Relaxed surfaces of Pt9Te7 (R3m)

Miller indices refer to the conventional cell with roughly a = 8.0 Å, c = 19.9 Å. A slab's termination, or an adsorbate's site, needn't be the most stable one. Unless it was free, the lattice is the bulk crystal's, which may come from another functional.

A (0001) slab (18 Pt and 14 Te atoms), relaxed in RPBE with the first 16 atoms held:
32
Lattice="8.0026 0 0 -4.0013 6.9305 0 0 0 25.4387" pbc="T T F"
Pt 0 2.239 10.026
Pt 4.001 2.31 9.967
Pt -2.062 5.811 10.026
Pt 2.062 5.811 10.026
Te -1.987 3.473 11.166
Te 1.987 3.473 11.166
Te 0 6.914 11.166
Pt 0 0 11.723
Te 1.917 1.107 13.716
Te 6.086 1.107 13.716
Te 4.001 4.717 13.716
Te 0 4.62 13.941
Pt 4.001 2.31 15.017
Pt 0 2.296 15.105
Pt -2.013 5.782 15.105
Pt 2.013 5.782 15.105
Te -1.974 3.48 7.231
Te 1.974 3.48 7.231
Te 0 6.9 7.231
Te 0 0 7.276
Pt 2.005 1.157 8.479
Pt 5.998 1.157 8.479
Pt 0 4.62 8.543
Pt 4.001 4.616 8.479
Pt 0 0 16.642
Pt 4.001 0.107 16.551
Pt 2.093 3.412 16.551
Pt 5.91 3.412 16.551
Pt 0 4.62 17.419
Te 2.015 1.164 17.863
Te 5.987 1.164 17.863
Te 4.001 4.603 17.863

A (0001) slab (18 Pt and 14 Te atoms), relaxed in RPBE with the first 16 atoms held:
32
Lattice="8.0026 0 0 -4.0013 6.9305 0 0 0 25.4387" pbc="T T F"
Te 2.015 1.164 6.325
Te 5.987 1.164 6.325
Te 4.001 4.603 6.325
Pt 0 4.62 6.769
Pt 0 0 7.547
Pt 4.001 0.107 7.638
Pt 2.093 3.412 7.638
Pt 5.91 3.412 7.638
Pt 0 2.296 9.084
Pt -2.013 5.782 9.084
Pt 2.013 5.782 9.084
Pt 4.001 2.31 9.172
Te 0 4.62 10.247
Te 1.917 1.107 10.473
Te 6.086 1.107 10.473
Te 4.001 4.717 10.473
Pt 0 0 12.374
Te -1.996 3.468 13.016
Te 1.996 3.468 13.016
Te 0 6.925 13.016
Pt 0 2.189 14.128
Pt -2.106 5.836 14.128
Pt 2.106 5.836 14.128
Pt 4.001 2.31 14.267
Pt 0 4.62 15.584
Pt 1.991 1.15 15.714
Pt 6.011 1.15 15.714
Pt 4.001 4.631 15.714
Te -1.961 3.488 16.933
Te 1.961 3.488 16.933
Te 0 6.885 16.933
Te 0 0 16.951

A (0001) slab with OH added as an adsorbate (1 H, 1 O, 18 Pt and 14 Te atoms), relaxed in RPBE with the first 16 atoms held:
34
Lattice="8.0026 0 0 -4.0013 6.9305 0 0 0 25.4387" pbc="T T F"
Te 2.015 1.164 6.325
Te 5.987 1.164 6.325
Te 4.001 4.603 6.325
Pt 0 4.62 6.769
Pt 0 0 7.547
Pt 4.001 0.107 7.638
Pt 2.093 3.412 7.638
Pt 5.91 3.412 7.638
Pt 0 2.296 9.084
Pt -2.013 5.782 9.084
Pt 2.013 5.782 9.084
Pt 4.001 2.31 9.172
Te 0 4.62 10.247
Te 1.917 1.107 10.473
Te 6.086 1.107 10.473
Te 4.001 4.717 10.473
Pt 7.997 0.003 12.393
Te -1.997 3.479 13.025
Te 1.971 3.482 13.014
Te -0.01 6.92 13.025
Pt -0.008 2.211 14.139
Pt -2.101 5.833 14.143
Pt 2.083 5.832 14.139
Pt 3.988 2.318 14.248
Pt -0.007 4.625 15.628
Pt 2.043 1.19 15.725
Pt 5.943 1.189 15.716
Pt 3.992 4.566 15.725
Te 7.984 0.011 16.697
Te -1.958 3.5 17.001
Te 1.941 3.5 17.005
Te -0.009 6.876 17.001
O 7.818 0.106 18.749
H -3.412 6.59 19.14
